Relaxed structures: CoGa on amorphous ZrO2

The learned potential PET-MAD made the oxide and the electrode by melting and quenching. DFT then relaxed the atoms toward forces of 0.1 eV/Å.

A periodic stack of oxide and electrode (Co41Ga40O84Zr42), relaxed in r2SCAN:
207
Lattice="10.5 0 0 0 10.5 0 0 0 25.5658" pbc="T T T"
O 6.644 4.57 0.033
Zr 4.188 9.02 0.136
Zr 3.405 2.043 0.237
O 3.439 4.15 0.297
O 3.51 6.949 0.626
Zr 1.706 5.473 0.756
O 8.409 6.966 0.78
Zr 9.836 8.755 0.807
Zr 10.076 2.035 0.936
O 3.368 0.019 1.239
Zr 6.982 0.524 1.224
O 0.296 0.023 1.276
O 5.339 2.197 1.401
O 0.718 3.851 1.356
O 0.544 7.134 1.408
O 5.394 8.442 1.702
O 8.054 9.315 1.74
O 8.13 2.353 1.822
Zr 6.878 3.952 1.936
O 5.511 5.773 1.948
O 2.708 2.165 2.237
Zr 7.178 7.425 2.373
O 2.527 5.55 2.623
O 2.66 8.49 2.611
Zr 1.874 10.389 2.654
Zr 4.103 7.055 2.833
O 7.935 5.392 2.863
O 0.157 1.944 3.131
O 6.083 0.461 3.23
Zr 4.529 1.941 3.408
Zr 1.492 3.583 3.382
Zr 1.142 7.146 3.538
O 0.443 9.133 3.607
O 0.227 5.223 3.691
O 5.956 3.457 3.759
O 8.457 7.65 3.923
O 5.716 7.425 4.099
O 3.045 0.49 4.24
O 8.641 0.227 4.309
O 3.275 3.43 4.43
Zr 8.97 5.695 4.604
O 2.882 6.979 4.681
O 8.613 3.677 4.939
Zr 9.671 1.913 4.97
Zr 6.748 0.182 5.165
O 0.004 7.162 5.282
Zr 9.624 9.07 5.26
O 5.186 1.577 5.433
O 0.904 3.044 5.357
Zr 6.566 3.552 5.696
O 7.098 5.625 5.744
Zr 6.23 7.502 6.037
O 5.245 9.483 6.004
Zr 3.563 0.131 6.137
O 0.001 0.357 6.065
O 7.722 8.96 6.086
O 7.668 1.757 6.241
Zr 2.688 3.461 6.393
O 4.76 3.91 6.68
Zr 2.759 7.141 6.685
O 2.429 9.133 6.673
O 2.036 5.261 6.996
O 4.655 6.982 7.147
O 2.791 1.642 7.254
Ga 0.266 0.115 7.894
Ga 0.003 8.093 8.088
Ga 7.774 2.156 8.295
Ga 9.179 5.939 8.3
Ga 5.333 3.638 8.458
Co 1.007 5.775 8.583
Ga 10.26 3.479 8.954
Co 7.408 4.562 9.022
Co 1.583 1.643 9.322
Co 9.562 1.217 9.567
Ga 5.293 6.378 9.596
Co 7.618 7.085 9.741
Ga 8.696 9.406 9.741
Ga 2.276 3.978 9.797
Ga 2.042 7.606 9.819
Ga 6.013 8.894 9.799
Co 0.584 9.682 10.136
Ga 2.941 10.104 10.095
Ga 4.013 1.927 10.194
Co 7.102 0.691 10.278
Co 10.023 7.335 10.348
Co 4.567 4.268 10.505
Co 9.183 5.001 10.607
Ga 8.328 2.713 11.031
Co 5.093 0.019 11.338
Co 3.325 6.012 11.336
Co 4.064 8.265 11.273
Ga 6.787 4.776 11.37
Ga 0.894 5.552 11.383
Co 0.216 3.104 11.493
Ga 1.141 0.97 11.717
Co 5.872 2.436 11.66
Co 9.179 0.514 11.845
Co 7.433 9.056 11.849
Ga 8.376 6.768 12.06
Co 5.919 6.941 12.062
Co 2.712 3.503 12.198
Co 1.757 7.927 12.245
Ga 9.986 8.876 12.307
Ga 6.93 0.662 12.927
Co 4.941 4.345 12.925
Ga 3.044 10.055 12.916
Ga 9.2 4.436 12.983
Ga 5.393 8.97 13.353
Ga 4.367 1.996 13.489
Ga 9.938 1.841 13.656
Co 0.903 3.829 13.666
Ga 4.191 6.566 13.659
Co 7.106 5.444 13.835
Ga 1.65 6.12 13.812
Co 7.872 8.122 13.979
Co 0.819 10.216 13.98
Co 2.057 1.759 14.105
Ga 6.854 3.042 14.278
Co 0.118 7.894 14.412
Co 3.088 4.209 14.7
Co 2.389 8.497 14.779
Co 4.154 0.108 15.014
Co 8.026 1.001 14.956
Ga 9.02 6.307 15.066
Co 9.305 3.658 15.261
Co 5.317 4.797 15.311
Co 6.671 9.569 15.314
Ga 9.261 9.546 15.409
Ga 6.246 7.068 15.493
Co 0.455 5.216 15.718
Co 3.135 6.395 15.792
Co 10.304 1.195 15.937
Co 3.86 2.361 15.975
Ga 2.07 0.214 16.104
Ga 1.408 2.997 16.162
Ga 4.372 8.579 16.188
Ga 5.909 1.066 16.296
Ga 7.472 4.767 16.484
Ga 1.127 7.432 16.58
Ga 8.153 2.231 16.953
Co 5.787 3.189 17.208
Ga 4.079 4.805 17.315
Co 1.804 4.918 17.545
Co 10.166 3.144 17.801
O 7.898 5.819 18.148
O 0.041 7.772 18.148
Ga 0.416 1.008 18.162
Zr 9.937 5.772 18.399
O 4.805 6.157 18.643
O 6.102 3.73 19.109
O 1.419 5.545 19.39
O 6.643 8.353 19.55
O 0.875 10.292 19.499
O 7.488 1.138 19.594
O 2.597 1.823 19.594
Zr 4.591 2.443 19.601
O 9.777 3.981 19.609
Zr 6.525 6.383 19.574
O 4.779 0.375 19.693
Zr 7.897 3.032 19.776
Zr 1.4 3.497 19.821
Zr 3.232 6.354 19.969
O 2.487 8.256 19.956
Zr 0.108 8.455 20.056
Zr 2.854 10.293 20.2
O 9.656 6.554 20.446
Zr 6.719 10.073 20.478
O 8.885 9.355 20.606
O 3.396 4.099 20.722
O 7.345 4.94 20.929
O 5.034 6.681 21.092
O 5.603 2.351 21.466
O 8.548 2.969 21.844
O 0.893 3.973 21.872
Zr 9.471 5.042 21.861
O 2.503 6.317 21.943
O 2.542 0.311 22.019
O 5.217 9.672 22.04
O 0.517 8.657 22.112
O 7.475 0.235 22.502
Zr 6.327 3.975 22.622
Zr 8.973 9.353 22.631
Zr 5.304 7.718 22.75
O 7.427 7.863 22.654
Zr 2.795 4.325 22.767
O 10.134 0.531 23.175
Zr 5.248 0.929 23.232
O 4.817 5.195 23.309
O 10.048 6.384 23.284
O 7.935 5.005 23.353
Zr 1.513 7.353 23.369
O 3.818 2.669 23.538
Zr 8.648 1.896 23.652
Zr 1.58 0.181 23.788
O 3.608 8.131 23.769
O 6.601 2.373 23.883
O 1.881 5.511 24.274
O 3.645 0.329 24.408
Zr 8.058 6.747 24.391
O 9.156 8.553 24.523
O 5.99 7.206 24.693
O 9.643 3.068 24.817
O 1.326 8.941 24.766
O 1.496 1.692 25.159
O 5.886 10.326 25.185
O 8.582 0.767 25.48
Zr 4.909 5.545 25.478

A periodic stack of oxide and electrode (Co41Ga40O84Zr42), relaxed in r2SCAN:
207
Lattice="10.5 0 0 0 10.5 0 0 0 25.7573" pbc="T T T"
Zr 6.84 5.476 0.092
Zr 1.963 3.05 0.281
O 5.761 9.654 0.322
Zr 7.043 0.926 0.375
O 2.89 1.19 0.557
Zr 9.3 3.26 0.596
O 0.508 4.612 0.903
O 2.871 6.38 1.187
O 0.247 2.061 1.438
O 0.085 7.211 1.365
Zr 9.046 8.779 1.365
O 8.531 5.073 1.557
O 7.718 2.647 1.665
Zr 1.967 8.385 1.676
O 3.239 3.349 1.901
O 5.791 4.971 1.868
O 5.636 1.151 1.99
O 0.369 9.643 2.076
O 8.406 0.132 2.211
O 3.376 9.77 2.412
Zr 3.722 1.35 2.541
Zr 3.733 5.229 2.641
O 7.957 7.731 2.579
Zr 10.444 5.617 2.757
Zr 10.444 0.874 3.076
Zr 7.302 4.266 3.095
O 2.303 7.702 3.508
O 1.834 1.427 3.648
O 6.012 9.5 3.649
Zr 7.079 0.795 3.725
O 1.691 5.029 3.658
O 4.653 6.761 3.662
O 6.216 2.81 3.908
O 9.248 4.512 3.964
O 8.967 1.825 4.136
Zr 4.153 8.809 4.152
O 10.207 6.992 4.307
Zr 7.224 8.016 4.417
O 4.06 4.235 4.538
O 4.206 0.856 4.558
O 7.058 5.78 4.625
O 8.298 9.696 4.769
O 0.231 0.043 5.217
Zr 1.501 7.224 5.348
O 2.744 9.22 5.524
Zr 2.196 0.73 5.622
Zr 2.087 4.132 5.601
Zr 5.046 5.929 5.603
Zr 5.217 2.47 5.691
O 5.492 7.908 5.662
O 6.904 1.364 5.773
Zr 9.072 5.583 5.784
O 0.692 2.577 5.961
O 3.039 6.071 6.067
Zr 9.185 1.988 6.159
O 0.533 5.413 6.167
O 8.404 7.552 6.2
O 3.165 2.482 6.319
Zr 9.526 9.303 6.354
O 8.458 3.768 6.628
O 5.695 4.235 6.574
O 0.642 8.161 6.871
O 8.857 0.377 7.38
Co 1.783 2.47 7.914
Ga 7.039 4.467 7.939
Ga 7.92 6.787 8.203
Ga 1.678 8.168 8.629
Ga 4.872 10.492 8.64
Ga 2.095 0.189 8.805
Ga 7.452 10.212 8.798
Ga 4.49 2.521 9.041
Ga 1.871 4.619 9.095
Ga 5.84 7.972 9.088
Ga 10.343 2.323 9.559
Ga 4.353 5.929 9.941
Ga 10.169 9.368 9.909
Co 6.113 4.094 10.033
Ga 10.005 6.636 10
Co 8.075 8.21 10.065
Co 3.842 8.652 10.071
Co 2.302 2.401 10.208
Ga 8.576 4.122 10.166
Co 1.967 6.608 10.298
Ga 6.848 1.863 10.412
Co 8.581 0.306 10.784
Co 3.64 0.562 10.805
Co 0.854 0.673 10.993
Co 0.265 4.577 11.027
Ga 7.059 6.083 10.981
Co 6.058 10.048 11.121
Ga 1.797 8.925 11.392
Ga 4.391 3.086 11.534
Co 9.173 2.309 11.791
Co 2.587 4.774 11.817
Co 5.767 7.86 11.87
Co 3.412 7.104 12.098
Co 7.047 3.588 12.159
Co 8.007 9.022 12.338
Ga 1.146 2.793 12.425
Co 8.918 6.804 12.357
Co 4.056 9.388 12.47
Ga 0.9 6.394 12.688
Ga 9.845 0.211 12.812
Co 7.346 0.832 12.823
Ga 5.138 5.387 12.772
Ga 2.258 0.511 12.937
Ga 4.924 1.048 13.057
Ga 9.313 4.351 13.057
Co 3.376 3.636 13.77
Ga 10.053 8.404 13.839
Co 2.165 8.496 13.822
Co 6.168 9.511 13.829
Co 5.655 3.125 13.932
Ga 7.219 7.314 14.017
Co 2.988 5.892 14.123
Co 7.963 2.504 14.156
Co 7.256 4.947 14.312
Ga 4.481 7.818 14.301
Co 10.208 2.074 14.351
Co 0.969 4.375 14.381
Co 9.598 6.127 14.679
Co 2.005 2.052 14.774
Co 0.807 10.357 14.771
Co 8.626 10.348 14.897
Co 3.624 10.37 14.877
Co 6.332 0.916 15.313
Co 1.243 6.853 15.286
Co 4.924 4.856 15.405
Co 9.159 3.921 15.704
Ga 4.226 2.242 15.853
Co 2.644 4.348 16.004
Co 5.856 7.006 16.076
Ga 6.668 3.335 16.252
Ga 2.159 8.872 16.349
Ga 9.89 8.122 16.428
Ga 7.33 8.956 16.385
Ga 8.574 1.682 16.493
Ga 7.896 5.9 16.533
Ga 3.494 6.591 16.632
Co 2.28 0.746 16.693
Ga 0.654 2.712 16.651
Ga 4.808 9.34 16.665
Ga 0.332 5.258 16.813
Ga 10.424 0.101 17.09
O 7.863 8.87 18.635
O 4.446 9.654 18.647
O 0.506 5.349 18.758
O 5.589 2.5 19.306
O 1.302 8.144 19.389
Zr 9.707 8.456 19.39
O 8.469 3.363 19.468
O 3.068 4.39 19.463
Zr 2.257 6.17 19.535
Zr 6.177 9.161 19.603
Zr 2.851 9.43 19.944
O 9.754 10.343 20.003
O 8.984 6.509 20.057
Zr 3.921 2.828 20.233
Zr 9.739 4.608 20.161
O 2.725 1.057 20.342
O 3.641 7.427 20.374
O 6.952 0.141 20.732
Zr 6.897 3.043 20.706
O 6.442 7.581 20.831
O 5.404 4.32 21.332
O 4.599 9.537 21.256
O 1.439 6.013 21.465
O 9.464 8.437 21.703
O 1.588 9.593 21.71
Zr 8.877 0.02 21.754
O 0.161 3.625 21.768
O 8.206 4.581 21.827
O 5.208 2.048 21.947
Zr 8.156 6.697 21.948
Zr 4.758 7.474 22.139
Zr 1.806 1.037 22.207
O 7.901 1.94 22.196
O 2.848 3.082 22.152
Zr 5.729 0.211 22.537
O 10.314 1.117 22.709
Zr 0.886 7.831 22.777
Zr 1.657 4.523 22.92
O 4.06 5.67 23.144
O 9.857 6.276 23.101
O 7.45 9.72 23.118
Zr 9.201 3.077 23.234
O 2.884 7.821 23.187
Zr 4.783 3.686 23.275
O 6.649 6.933 23.256
O 3.186 0.597 23.516
O 5.029 9.014 23.691
O 0.584 3.219 24.359
O 1.549 5.935 24.419
O 5.649 1.164 24.542
O 6.146 4.111 24.621
O 0.207 8.203 24.588
O 3.175 3.818 24.67
Zr 6.798 8.509 24.717
O 8.799 4.615 24.797
Zr 3.423 6.754 24.918
O 8.508 2.008 24.971
Zr 10.127 6.269 25.183
Zr 4.021 10.355 25.209
O 5.413 6.854 25.534
O 8.2 7.173 25.616
O 8.215 9.792 25.596
O 2.954 8.654 25.677

A periodic stack of oxide and electrode (Co41Ga40O84Zr42), relaxed in r2SCAN:
207
Lattice="10.5 0 0 0 10.5 0 0 0 25.8226" pbc="T T T"
O 2.69 2.148 0.001
Zr 3.847 3.998 0.138
Zr 7.476 9.432 0.054
O 5.554 5.22 0.231
O 9.134 3.359 0.318
Zr 7.284 2.081 0.366
O 1.548 8.094 0.394
O 0.687 0.71 0.809
O 2.585 5.407 0.798
O 9.527 8.899 0.83
O 5.943 0.183 1.088
O 8.442 0.604 1.125
O 7.893 5.831 1.329
O 3.227 10.295 1.292
Zr 5.89 6.71 1.622
O 0.996 3.263 1.701
O 0.024 5.792 1.71
O 4.495 8.145 1.713
O 7.194 8.335 1.969
Zr 2.384 1.617 2.112
O 7.141 3.118 2.143
O 3.79 3.442 2.228
Zr 2.257 8.637 2.205
Zr 9.387 3.931 2.383
Zr 9.866 0.058 2.457
Zr 9.073 7.182 2.52
Zr 2.02 4.803 2.906
Zr 5.25 9.763 2.919
O 1.485 0.027 3.087
O 2.367 6.813 3.148
O 0.189 8.475 3.085
O 4.089 1.014 3.29
O 9.734 2.05 3.278
Zr 5.575 2.544 3.327
O 5.738 6.162 3.468
O 8.582 5.321 3.573
O 6.517 0.823 3.799
O 3.51 9.036 3.973
O 0.317 4.388 4.061
O 8.909 10.043 4.123
O 2.102 2.38 4.185
O 8.711 7.456 4.636
O 6.154 8.937 4.602
O 2.903 4.965 4.792
Zr 2.549 0.2 5.002
O 5.537 3.372 5.04
Zr 0.196 2.507 5.19
Zr 6.231 6.981 5.202
Zr 2.697 7.148 5.152
Zr 10.291 8.855 5.335
Zr 9.476 5.559 5.412
Zr 7.406 10.348 5.446
O 0.532 0.546 5.511
O 0.615 6.79 5.534
O 1.859 8.922 5.868
Zr 3.404 3.303 5.995
O 9.123 3.597 5.978
O 4.476 6.968 6.001
O 7.331 5.501 6.111
O 3.655 1.31 6.155
O 7.342 1.591 6.498
O 8.939 9.454 6.614
O 1.496 3.207 6.727
Zr 6.844 3.62 6.864
O 4.803 3.793 7.372
Ga 7.373 8.982 8.044
Ga 7.531 6.492 8.102
Ga 8.228 1.283 8.19
Ga 10.042 6.287 8.475
Ga 1.159 2.942 8.689
Ga 9.194 3.671 9.002
Ga 5.012 3.964 9.273
Ga 2.657 6.179 9.402
Ga 2.928 1.495 9.694
Co 7.164 4.837 9.677
Ga 2.348 8.723 9.84
Ga 10.354 9.541 9.805
Ga 5.718 0.418 9.899
Co 9.912 1.419 9.89
Co 7.126 2.5 9.953
Co 8.027 10.343 9.971
Co 0.665 4.823 10.175
Co 8.539 8.021 10.182
Co 2.843 3.857 10.477
Co 0.425 7.263 10.502
Ga 6.437 6.921 10.618
Co 4.541 5.603 10.973
Ga 8.985 5.851 11.011
Co 3.735 10.242 10.985
Co 4.8 2.383 11.113
Co 1.37 0.338 11.206
Co 8.889 3.489 11.425
Co 6.665 9.156 11.504
Ga 4.334 8.042 11.597
Ga 0.653 2.647 11.665
Ga 8.105 1.25 12.026
Ga 6.555 3.913 11.967
Ga 2.174 6.065 11.975
Co 9.18 9.53 12.099
Co 1.53 8.489 12.291
Ga 5.389 0.367 12.58
Ga 2.937 1.731 12.565
Co 0.016 4.812 12.626
Co 4.212 4.181 12.699
Co 10.039 7.326 12.914
Ga 7.559 7.867 13.347
Co 3.138 9.85 13.365
Ga 0.65 10.494 13.43
Ga 5.301 6.307 13.536
Ga 8.36 5.468 13.55
Ga 2.036 4.146 13.699
Co 5.129 2.422 13.826
Co 8.923 3.124 13.765
Co 3.207 7.542 13.819
Co 7.204 10.227 14.037
Co 5.322 8.73 14.088
Co 9.134 0.952 14.289
Co 1.204 6.344 14.276
Co 6.411 4.37 14.368
Co 9.431 9.113 14.488
Ga 0.612 2.309 14.896
Co 1.207 8.546 14.93
Co 3.175 2.436 15.011
Co 10.305 4.606 15.112
Ga 7.039 2.117 15.18
Co 2.287 0.376 15.31
Ga 4.816 0.452 15.288
Co 9.34 6.816 15.328
Ga 4.48 4.379 15.599
Co 7.623 8.525 15.811
Co 3.534 8.983 15.814
Co 8.137 4.428 15.864
Ga 3.237 6.642 16.036
Co 0.131 0.256 16.147
Co 2.157 4.388 16.098
Ga 6.876 6.325 16.138
Co 9.115 2.339 16.36
Ga 8.138 0.151 16.69
Ga 0.729 6.31 16.764
Ga 5.592 8.672 16.819
Ga 9.841 8.567 16.933
Ga 2.136 1.962 17.21
Ga 1.762 9.405 17.323
Ga 0.262 3.748 17.434
Ga 7.898 3.472 17.99
Co 10.341 1.525 18.158
O 1.367 6.438 18.697
O 4.117 4.187 19.081
O 2.105 9.641 19.248
O 4.666 1.073 19.255
Zr 4.18 9.583 19.332
O 9.482 8.091 19.517
O 7.028 3.454 19.646
Zr 3.15 5.851 19.571
O 4.095 7.521 19.561
O 9.416 4.639 19.973
O 0.092 1.118 20.096
Zr 5.051 2.809 20.077
Zr 0.024 6.381 20.176
Zr 0.318 9.627 20.244
O 5.996 9.342 20.461
O 6.671 6.343 20.639
Zr 7.662 8.259 20.576
Zr 0.106 3.024 20.654
O 1.378 4.814 20.902
O 1.272 7.689 21.14
Zr 7.834 4.586 21.29
O 3.792 5.532 21.549
O 8.845 9.799 21.456
O 3.625 9.983 21.507
O 3.82 2.539 21.748
O 9.058 6.643 21.691
O 8.957 2.816 21.917
O 5.992 3.935 21.879
O 1.077 10.056 22.081
O 6.598 1.071 22.2
O 1.35 2.589 22.281
Zr 5.514 6.35 22.28
Zr 2.529 0.909 22.529
O 6.947 8.201 22.529
Zr 5.438 9.732 22.543
Zr 2.476 4.378 22.702
O 4.312 7.898 22.811
Zr 2.226 8.233 22.823
Zr 8.596 0.803 22.872
O 7.258 5.693 23.242
Zr 5.59 2.589 23.387
O 4.353 0.901 23.556
Zr 8.771 7.467 23.563
O 2.225 6.292 23.652
O 4.133 4.059 23.916
O 0.384 7.951 23.953
O 10.32 1.153 24.192
O 8.897 9.476 24.172
O 2.363 9.953 24.231
O 7.152 3.393 24.484
O 7.409 0.834 24.567
O 1.328 4.136 24.565
O 9.577 5.867 24.691
O 5.596 9.443 24.661
Zr 0.303 9.698 25.142
O 7.441 7.437 25.166
Zr 7.703 5.196 25.261
Zr 1.025 6.236 25.391
Zr 4.339 0.28 25.537
Zr 0.519 2.564 25.528
O 5.223 2.253 25.627

A periodic stack of oxide and electrode (Co41Ga40O84Zr42), relaxed in r2SCAN:
207
Lattice="10.5 0 0 0 10.5 0 0 0 26.2623" pbc="T T T"
Zr 7.612 4.977 0.044
O 8.411 2.807 0.07
Zr 6.561 1.558 0.196
Zr 4.163 6.115 0.202
O 8.018 10.33 0.214
Zr 3.933 9.569 0.406
O 10.32 1.172 0.884
O 2.774 4.941 0.858
O 0.114 3.804 1.014
O 8.367 6.984 1.029
O 10.361 8.917 1.197
O 3.482 7.784 1.42
O 2.56 0.153 1.459
O 5.037 0.787 1.595
O 0.386 6.473 1.7
O 5.829 8.741 1.75
O 7.871 4.352 2
O 5.319 5.86 1.961
Zr 9.179 2.612 2.105
O 7.393 1.556 2.187
Zr 1.443 4.742 2.267
Zr 0.761 10.342 2.39
O 2.198 2.946 2.765
Zr 9.409 7.479 2.837
Zr 3.56 1.542 2.908
Zr 6.611 10.321 3.026
O 8.353 9.258 3.123
Zr 4.66 7.494 3.154
Zr 6.414 4.75 3.331
O 10.001 1.105 3.42
O 10.26 3.702 3.608
O 2.72 5.949 3.7
O 4.954 3.267 3.765
O 7.897 6.33 3.874
O 0.368 8.856 3.886
O 2.079 0.653 3.951
O 4.935 0.646 4.258
O 10.476 6.327 4.438
O 5.927 8.689 4.364
O 3.352 8.518 4.45
O 5.35 6.053 4.635
O 7.531 3.573 4.666
O 7.471 0.672 4.847
Zr 0.845 2.231 4.8
Zr 1.75 7.3 4.854
Zr 9.239 10.178 4.992
Zr 9.169 4.822 5.176
Zr 6.01 2.21 5.343
O 2.513 3.18 5.413
Zr 3.757 4.668 5.465
Zr 7.109 7.28 5.733
O 8.598 8.533 5.881
Zr 4.646 9.63 5.857
O 0.011 0.814 5.959
O 10.299 3.546 6.234
O 2.66 6.261 6.337
O 5.207 3.725 6.371
O 8.07 5.756 6.509
O 5.315 0.858 6.799
O 5.689 8.246 6.899
Ga 0.206 3.389 8.06
Ga 2.582 6.477 8.337
Ga 3.057 9.284 8.407
Ga 5.02 1.315 8.719
Ga 3.112 3.064 8.778
Ga 5.728 8.003 8.908
Ga 10.071 5.88 9.237
Co 1.559 4.708 9.345
Ga 5.747 3.699 9.582
Ga 7.947 7.204 9.728
Ga 0.487 1.081 9.845
Ga 7.892 2.315 10.037
Co 3.026 0.921 10.11
Co 7.941 4.77 10.091
Co 3.815 7.434 10.118
Co 9.926 3.368 10.236
Co 4.82 9.897 10.184
Ga 10.152 9.004 10.335
Ga 7.307 9.682 10.254
Co 5.767 5.958 10.492
Co 1.444 7.085 10.695
Ga 3.477 5.042 10.791
Co 1.946 2.84 10.945
Co 6.068 1.206 11.037
Ga 2.583 9.242 11.103
Co 9.036 0.506 11.209
Co 9.712 6.753 11.53
Ga 0.854 4.835 11.657
Ga 4.16 2.534 11.833
Co 5.486 8.175 11.791
Co 7.413 6.427 12.03
Co 6.292 3.874 12.076
Ga 1.76 0.867 12.347
Ga 8.722 4.35 12.31
Co 8.498 8.589 12.404
Co 10.397 2.497 12.489
Co 3.076 7.16 12.488
Co 4.398 10.461 12.524
Co 0.703 8.836 12.578
Co 8.04 2.017 12.827
Ga 6.865 10.252 12.966
Ga 5.264 5.886 13.073
Co 2.137 3.388 13.297
Co 0.822 6.585 13.285
Ga 9.729 0.177 13.524
Co 5.767 1.932 13.557
Co 6.721 7.79 13.897
Co 4.459 8.469 13.882
Ga 8.89 6.567 14.033
Co 0.075 4.457 14.076
Co 3.486 1.718 14.165
Ga 2.357 9.914 14.255
Ga 7.176 3.679 14.505
Co 4.637 3.921 14.482
Co 1.083 1.888 14.73
Co 10.369 8.51 14.722
Co 9.344 2.498 14.8
Ga 2.469 5.268 14.761
Co 2.295 7.622 14.804
Ga 5.14 0.079 14.969
Co 8.163 9.23 15.021
Co 7.405 1.111 15.303
Co 4.487 6.56 15.299
Co 0.346 6.401 15.843
Co 8.941 4.891 15.865
Co 2.857 3.127 15.962
Ga 6.575 5.663 15.994
Ga 10.136 0.281 16.116
Ga 6.021 8.353 16.147
Co 3.675 9.118 16.329
Ga 0.561 3.806 16.407
Ga 2.512 0.809 16.537
Ga 5.149 2.638 16.574
Ga 8.725 7.368 16.625
Ga 1.331 8.679 16.773
Ga 8.168 2.938 17.031
Ga 7.9 10.179 17.288
Ga 2.914 4.91 17.444
Ga 4.011 7.18 17.617
Ga 5.015 10.497 17.644
Co 6.655 1.573 18.098
O 5.054 6.719 19.214
O 0.516 2.575 19.651
O 7.444 5.481 19.772
O 0.423 9.497 19.8
O 6.599 1.675 20.03
O 0.366 6.148 20.003
O 2.883 0.766 20.056
O 2.86 7.885 20.143
Zr 7.341 10.308 20.121
O 4.692 3.917 20.235
O 5.635 9.18 20.231
Zr 6.718 3.657 20.273
Zr 3.619 5.953 20.473
Zr 6.671 7.086 20.451
Zr 0.651 0.836 20.572
Zr 0.218 4.305 20.636
O 8.174 8.504 20.819
Zr 0.837 7.921 20.856
Zr 3.737 9.59 20.94
O 9.152 0.793 21.119
Zr 3.434 2.493 21.053
O 2.297 4.335 21.075
O 8.762 3.816 21.381
O 5.262 6.194 21.745
O 1.608 1.857 22.121
O 1.981 9.414 22.13
O 4.166 0.841 22.309
O 6.47 3.033 22.289
O 6.955 10.448 22.288
O 2.608 6.662 22.368
O 7.602 6.727 22.647
O 10.304 7.94 22.605
Zr 8.157 1.705 22.708
O 0.286 4.936 22.655
O 4.516 8.655 22.776
Zr 8.502 8.758 22.902
O 3.641 3.314 22.976
Zr 8.779 4.999 23.165
Zr 2.213 4.919 23.419
Zr 5.581 6.92 23.676
Zr 5.404 10.403 23.746
O 9.088 0.04 23.795
O 9.272 2.984 23.822
Zr 2.395 8.267 23.825
Zr 2.571 1.55 23.97
Zr 5.438 3.391 24.096
O 7.056 4.724 24.242
O 6.705 8.626 24.153
O 6.786 1.568 24.358
O 4.324 5.297 24.426
O 1.725 3.396 24.732
O 3.237 10.118 24.681
O 0.797 1.052 24.843
O 1.631 6.375 24.824
O 4.411 1.805 24.94
O 9.01 8.227 25.1
O 9.401 5.388 25.208
O 4.037 7.782 25.165
O 1.012 8.783 25.233
Zr 10.43 2.811 25.514
Zr 9.968 10.149 25.632
O 6.25 6.578 25.782
O 5.668 10.087 25.779
Zr 0.028 7.067 26.01
O 5.936 3.58 26.243
Zr 7.219 8.479 26.246
